Relaxed structures from a DFT study of HCl adsorbed on β-Si3N4(0001) with 6.0 Cl and 6.0 NH per nm²

They can include metastable forms and reference structures, such as a clean host or a free molecule. Learned potentials proposed many of the starting structures, and made any amorphous part.

A slab (Cl10H28N60Si45), relaxed in r2SCAN+rVV10 with the first 60 atoms held:
143
Lattice="13.1581 0 0 -6.5791 11.3953 0 0 0 26" pbc="T T F"
H 10.907 0.976 5
H 6.859 1.361 5
H 1.971 1.461 5
H 4.328 4.775 5
H 0.28 5.159 5
H 8.55 5.26 5
H -2.251 8.573 5
H 6.859 8.957 5
H 1.971 9.058 5
H 4.546 1.866 5.36
H -0.657 2.727 5.36
H 9.268 3.005 5.359
H -2.033 5.664 5.36
H 5.922 6.525 5.36
H 2.689 6.803 5.359
H 4.546 9.463 5.36
H -0.657 10.323 5.36
H -3.89 10.602 5.359
N 8.772 0 6.197
Si 10.487 0.212 6.197
Si 7.731 1.379 6.197
Si 1.52 2.207 6.197
N -0.203 2.392 6.197
N 4.609 2.426 6.197
N 8.752 2.779 6.197
N 2.193 3.798 6.197
Si 3.908 4.011 6.197
Si 1.152 5.177 6.197
Si 8.099 6.006 6.197
N -1.97 6.225 6.197
N 6.376 6.191 6.197
N 2.173 6.577 6.197
N -4.386 7.597 6.197
Si -2.672 7.809 6.197
Si 7.731 8.975 6.197
Si 1.52 9.804 6.197
N -0.203 9.989 6.197
N 4.609 10.023 6.197
N -4.406 10.375 6.197
N 4.386 0 7.649
N 10.985 1.02 7.649
N 1.97 1.372 7.649
N 6.782 1.406 7.649
Si 5.059 1.591 7.649
Si -1.152 2.42 7.649
Si 9.251 3.586 7.649
N -2.193 3.799 7.649
N 4.406 4.818 7.649
N 0.203 5.205 7.649
N 8.549 5.171 7.649
Si -1.52 5.389 7.649
Si 5.427 6.218 7.649
Si 2.672 7.384 7.649
N 4.386 7.597 7.649
N -2.173 8.617 7.649
N 1.97 8.969 7.649
N 6.782 9.003 7.649
Si 5.059 9.188 7.649
Si -1.152 10.017 7.649
Si -3.908 11.183 7.649
N 8.772 0 9.105
Si 10.489 0.206 9.099
Si 7.735 1.384 9.099
Si 1.513 2.209 9.099
N -0.214 2.388 9.097
N 4.618 2.419 9.098
N 8.754 2.79 9.097
N 2.193 3.798 9.104
Si 3.91 4.004 9.099
Si 1.156 5.182 9.098
Si 8.092 6.008 9.098
N -1.962 6.217 9.098
N 6.365 6.188 9.098
N 2.176 6.588 9.098
N -4.386 7.597 9.105
Si -2.669 7.802 9.098
Si 7.736 8.981 9.097
Si 1.513 9.806 9.098
N -0.215 9.985 9.098
N 4.618 10.016 9.098
N -4.404 10.387 9.098
N 0.206 5.187 10.55
N 4.386 0 10.648
N 10.97 1.024 10.551
N 1.982 1.384 10.55
N 6.786 1.389 10.551
Si 5.07 1.588 10.558
Si -1.159 2.413 10.558
Si 9.249 3.596 10.557
N -2.194 3.797 10.646
N 4.389 4.824 10.551
N 8.563 5.182 10.55
Si -1.51 5.384 10.557
Si 5.418 6.212 10.558
Si 2.668 7.395 10.558
N 4.385 7.597 10.648
N -2.19 8.622 10.551
N 1.983 8.98 10.551
N 6.785 8.987 10.55
Si 5.068 9.184 10.557
Si -1.16 10.01 10.558
Si -3.909 11.195 10.557
N -0.141 2.393 11.922
N 4.578 2.481 11.923
N 8.721 2.725 11.922
N 6.438 6.193 11.922
N -2.002 6.276 11.921
N 2.14 6.523 11.922
N -0.142 9.988 11.923
N 4.579 10.076 11.924
N -4.436 10.323 11.923
Si 10.465 0.221 11.994
Si 7.734 1.356 11.994
Si 1.537 2.221 11.995
Si 3.885 4.019 11.993
Si 1.155 5.153 11.993
Si 8.117 6.019 11.993
Si -2.69 7.816 11.994
Si 7.741 8.952 11.984
Si 1.536 9.819 11.993
N 8.772 -0.001 12.06
N 2.192 3.798 12.058
N -4.385 7.596 12.061
H 4.575 1.952 12.786
H -0.599 2.653 12.786
H 9.18 2.987 12.786
H -1.995 5.751 12.786
H 5.975 6.427 12.79
H 2.595 6.788 12.786
H 4.54 9.537 12.779
H -0.599 10.256 12.786
H -3.968 10.582 12.783
Cl 10.967 1.099 13.797
Cl 2.046 1.346 13.794
Cl 6.722 1.349 13.796
Cl 4.386 4.899 13.796
Cl 0.144 5.149 13.796
Cl 8.623 5.148 13.798
Cl -2.194 8.694 13.795
Cl 2.05 8.945 13.795
Cl 6.72 8.949 13.798
H -4.847 9.721 15.59
Cl -4.162 10.288 16.517

A slab (Cl10H28N60Si45), relaxed in r2SCAN+rVV10 with the first 60 atoms held:
143
Lattice="13.1581 0 0 -6.5791 11.3953 0 0 0 26" pbc="T T F"
H 10.907 0.976 5
H 6.859 1.361 5
H 1.971 1.461 5
H 4.328 4.775 5
H 0.28 5.159 5
H 8.55 5.26 5
H -2.251 8.573 5
H 6.859 8.957 5
H 1.971 9.058 5
H 4.546 1.866 5.36
H -0.657 2.727 5.36
H 9.268 3.005 5.359
H -2.033 5.664 5.36
H 5.922 6.525 5.36
H 2.689 6.803 5.359
H 4.546 9.463 5.36
H -0.657 10.323 5.36
H -3.89 10.602 5.359
N 8.772 0 6.197
Si 10.487 0.212 6.197
Si 7.731 1.379 6.197
Si 1.52 2.207 6.197
N -0.203 2.392 6.197
N 4.609 2.426 6.197
N 8.752 2.779 6.197
N 2.193 3.798 6.197
Si 3.908 4.011 6.197
Si 1.152 5.177 6.197
Si 8.099 6.006 6.197
N -1.97 6.225 6.197
N 6.376 6.191 6.197
N 2.173 6.577 6.197
N -4.386 7.597 6.197
Si -2.672 7.809 6.197
Si 7.731 8.975 6.197
Si 1.52 9.804 6.197
N -0.203 9.989 6.197
N 4.609 10.023 6.197
N -4.406 10.375 6.197
N 4.386 0 7.649
N 10.985 1.02 7.649
N 1.97 1.372 7.649
N 6.782 1.406 7.649
Si 5.059 1.591 7.649
Si -1.152 2.42 7.649
Si 9.251 3.586 7.649
N -2.193 3.799 7.649
N 4.406 4.818 7.649
N 0.203 5.205 7.649
N 8.549 5.171 7.649
Si -1.52 5.389 7.649
Si 5.427 6.218 7.649
Si 2.672 7.384 7.649
N 4.386 7.597 7.649
N -2.173 8.617 7.649
N 1.97 8.969 7.649
N 6.782 9.003 7.649
Si 5.059 9.188 7.649
Si -1.152 10.017 7.649
Si -3.908 11.183 7.649
N 8.772 0 9.104
Si 10.488 0.206 9.099
Si 7.736 1.384 9.098
Si 1.512 2.209 9.098
N -0.214 2.389 9.098
N 4.617 2.418 9.098
N 8.755 2.79 9.098
N 2.193 3.798 9.106
Si 3.91 4.004 9.098
Si 1.157 5.182 9.098
Si 8.092 6.008 9.099
N -1.961 6.217 9.098
N 6.365 6.187 9.098
N 2.176 6.588 9.098
N -4.386 7.597 9.105
Si -2.67 7.803 9.099
Si 7.736 8.98 9.099
Si 1.513 9.806 9.098
N -0.214 9.985 9.098
N 4.618 10.016 9.098
N -4.404 10.387 9.098
N 1.984 1.384 10.55
N 4.389 4.825 10.55
N 0.206 5.187 10.55
N 4.386 -0.001 10.648
N 10.968 1.026 10.55
N 6.786 1.389 10.55
Si 5.07 1.586 10.557
Si -1.161 2.413 10.557
Si 9.247 3.596 10.558
N -2.194 3.799 10.648
N 8.561 5.182 10.551
Si -1.511 5.386 10.558
Si 5.419 6.212 10.558
Si 2.67 7.396 10.557
N 4.387 7.598 10.648
N -2.189 8.622 10.551
N 1.984 8.981 10.55
N 6.786 8.987 10.551
Si 5.07 9.185 10.558
Si -1.159 10.009 10.558
Si -3.909 11.193 10.558
N -0.141 2.393 11.921
N 4.577 2.48 11.921
N 8.72 2.724 11.922
N 6.437 6.189 11.924
N -1.999 6.278 11.923
N 2.143 6.523 11.921
N -0.14 9.988 11.922
N 4.579 10.078 11.922
N -4.438 10.323 11.923
Si 10.465 0.222 11.994
Si 7.734 1.355 11.994
Si 1.536 2.222 11.99
Si 3.887 4.018 11.99
Si 1.156 5.155 11.99
Si 8.116 6.02 11.994
Si -2.693 7.817 11.994
Si 7.735 8.953 11.994
Si 1.538 9.819 11.994
N 8.772 0 12.059
N 2.193 3.798 12.065
N -4.386 7.597 12.059
H 4.589 1.956 12.787
H -0.6 2.646 12.787
H 9.175 2.99 12.786
H -2.015 5.746 12.784
H 5.983 6.467 12.785
H 2.591 6.794 12.787
H 4.581 9.552 12.787
H -0.598 10.249 12.787
H -3.969 10.577 12.784
Cl 10.966 1.101 13.796
Cl 6.721 1.35 13.796
Cl 2.044 1.351 13.798
Cl 4.386 4.892 13.799
Cl 8.629 5.147 13.796
Cl 0.15 5.152 13.799
Cl -2.193 8.697 13.796
Cl 2.049 8.944 13.796
Cl 6.722 8.946 13.796
H 2.209 3.776 15.483
Cl 2.199 3.778 16.765

A slab (Cl10H28N60Si45), relaxed in r2SCAN+rVV10 with the first 60 atoms held:
143
Lattice="13.1581 0 0 -6.5791 11.3953 0 0 0 26" pbc="T T F"
H 10.907 0.976 5
H 6.859 1.361 5
H 1.971 1.461 5
H 4.328 4.775 5
H 0.28 5.159 5
H 8.55 5.26 5
H -2.251 8.573 5
H 6.859 8.957 5
H 1.971 9.058 5
H 4.546 1.866 5.36
H -0.657 2.727 5.36
H 9.268 3.005 5.359
H -2.033 5.664 5.36
H 5.922 6.525 5.36
H 2.689 6.803 5.359
H 4.546 9.463 5.36
H -0.657 10.323 5.36
H -3.89 10.602 5.359
N 8.772 0 6.197
Si 10.487 0.212 6.197
Si 7.731 1.379 6.197
Si 1.52 2.207 6.197
N -0.203 2.392 6.197
N 4.609 2.426 6.197
N 8.752 2.779 6.197
N 2.193 3.798 6.197
Si 3.908 4.011 6.197
Si 1.152 5.177 6.197
Si 8.099 6.006 6.197
N -1.97 6.225 6.197
N 6.376 6.191 6.197
N 2.173 6.577 6.197
N -4.386 7.597 6.197
Si -2.672 7.809 6.197
Si 7.731 8.975 6.197
Si 1.52 9.804 6.197
N -0.203 9.989 6.197
N 4.609 10.023 6.197
N -4.406 10.375 6.197
N 4.386 0 7.649
N 10.985 1.02 7.649
N 1.97 1.372 7.649
N 6.782 1.406 7.649
Si 5.059 1.591 7.649
Si -1.152 2.42 7.649
Si 9.251 3.586 7.649
N -2.193 3.799 7.649
N 4.406 4.818 7.649
N 0.203 5.205 7.649
N 8.549 5.171 7.649
Si -1.52 5.389 7.649
Si 5.427 6.218 7.649
Si 2.672 7.384 7.649
N 4.386 7.597 7.649
N -2.173 8.617 7.649
N 1.97 8.969 7.649
N 6.782 9.003 7.649
Si 5.059 9.188 7.649
Si -1.152 10.017 7.649
Si -3.908 11.183 7.649
N 8.772 0 9.104
Si 10.489 0.206 9.099
Si 7.736 1.384 9.098
Si 1.513 2.209 9.098
N -0.214 2.389 9.098
N 4.617 2.418 9.098
N 8.755 2.79 9.098
N 2.193 3.798 9.105
Si 3.91 4.004 9.099
Si 1.157 5.182 9.097
Si 8.092 6.008 9.099
N -1.962 6.217 9.097
N 6.365 6.187 9.098
N 2.176 6.588 9.098
N -4.386 7.597 9.104
Si -2.67 7.802 9.098
Si 7.735 8.981 9.099
Si 1.513 9.806 9.098
N -0.214 9.985 9.097
N 4.617 10.015 9.098
N -4.404 10.386 9.098
N 0.206 5.188 10.549
N -2.189 8.622 10.55
N 1.982 8.98 10.549
N 4.386 -0.001 10.648
N 10.968 1.026 10.551
N 1.984 1.384 10.55
N 6.786 1.389 10.551
Si 5.069 1.587 10.558
Si -1.16 2.413 10.558
Si 9.248 3.596 10.558
N -2.194 3.799 10.648
N 4.389 4.824 10.551
N 8.562 5.182 10.55
Si -1.51 5.386 10.557
Si 5.419 6.211 10.558
Si 2.67 7.395 10.557
N 4.386 7.596 10.648
N 6.785 8.986 10.551
Si 5.069 9.184 10.558
Si -1.16 10.009 10.557
Si -3.909 11.193 10.558
N -0.141 2.393 11.922
N 4.578 2.48 11.922
N 8.72 2.725 11.922
N 6.438 6.19 11.922
N -1.999 6.279 11.922
N 2.14 6.524 11.923
N -0.142 9.987 11.922
N 4.577 10.077 11.922
N -4.437 10.321 11.922
Si 10.464 0.221 11.993
Si 7.734 1.356 11.994
Si 1.538 2.221 11.993
Si 3.887 4.019 11.993
Si 1.157 5.153 11.989
Si 8.116 6.02 11.994
Si -2.694 7.817 11.991
Si 7.734 8.952 11.994
Si 1.538 9.82 11.99
N 8.771 0 12.059
N 2.193 3.798 12.058
N -4.386 7.597 12.059
H 4.58 1.953 12.786
H -0.602 2.635 12.789
H 9.175 2.99 12.787
H -2.02 5.744 12.781
H 5.981 6.456 12.786
H 2.613 6.774 12.782
H 4.582 9.552 12.787
H -0.595 10.268 12.782
H -3.984 10.588 12.787
Cl 10.965 1.101 13.796
Cl 2.046 1.35 13.796
Cl 6.722 1.347 13.796
Cl 4.385 4.899 13.796
Cl 0.146 5.149 13.797
Cl 8.631 5.148 13.795
Cl -2.194 8.699 13.796
Cl 2.043 8.946 13.797
Cl 6.722 8.946 13.796
H -0.012 7.531 15.383
Cl -0.024 7.592 16.664
